Crystal record: LiAgMgTe2 (C2/m)

This crystal was built from LiAgCuSe2 (C2/m; itself a randomly generated crystal) by replacing Se by Te, then replacing Cu by Mg.

How was it computed?
PBEsol: plane-wave DFT (VASP), gave the structure
PET-OMat-S: machine-learned potential, relaxed for itself

Computing times, on virtual CPUs of a shared server
Method | k-points | One run
PBEsol (VASP) | 7×7×8 | 2.8 min on 1 CPU
PET-OMat-S | n/a | under 1 s on 1 CPU
One run is the wall time to compute the 5-atom cell from scratch, at fixed geometry with those k-points, plus any analysis of its bands, orbitals and charges, which differs between methods.

The cell's proportions changed by 33% as it relaxed. A machine-learned potential finds that this structure, once disturbed, distorts and gains at least 206 meV per atom. The density of states is a broadened average over interpolated bands, and can be 20% or more from the value at the Fermi level itself.

Where are the atoms?
data_LiAgMgTe2
_symmetry_space_group_name_H-M 'C2/m'
_symmetry_Int_Tables_number 12
_cell_length_a 8.302
_cell_length_b 7.854
_cell_length_c 5.828
_cell_angle_alpha 90
_cell_angle_beta 133.12
_cell_angle_gamma 90
loop_
_atom_site_label
_atom_site_fract_x
_atom_site_fract_y
_atom_site_fract_z
Li1 0 0.5 0.5
Mg1 0 0 0.5
Te1 0.25 0.25 0.5
Ag1 0 0.5 0

What is known of its stability?
At 0 K, PET-OMat-S finds it unstable, with imaginary vibration at the zone centre (down to 39i cm⁻¹).

What does the calculation predict?
Property | Method and value
Formation energy (eV/atom) | PBEsol gives −0.327, PET-OMat-S gives −0.382
Volume per atom (Å³) | PBEsol gives 27.74, PET-OMat-S gives 29.50
Bulk modulus (GPa) | PET-OMat-S gives 29
Density of states at E_F (states/eV per atom) | PBEsol gives 0.26

It has no band gap in PBEsol.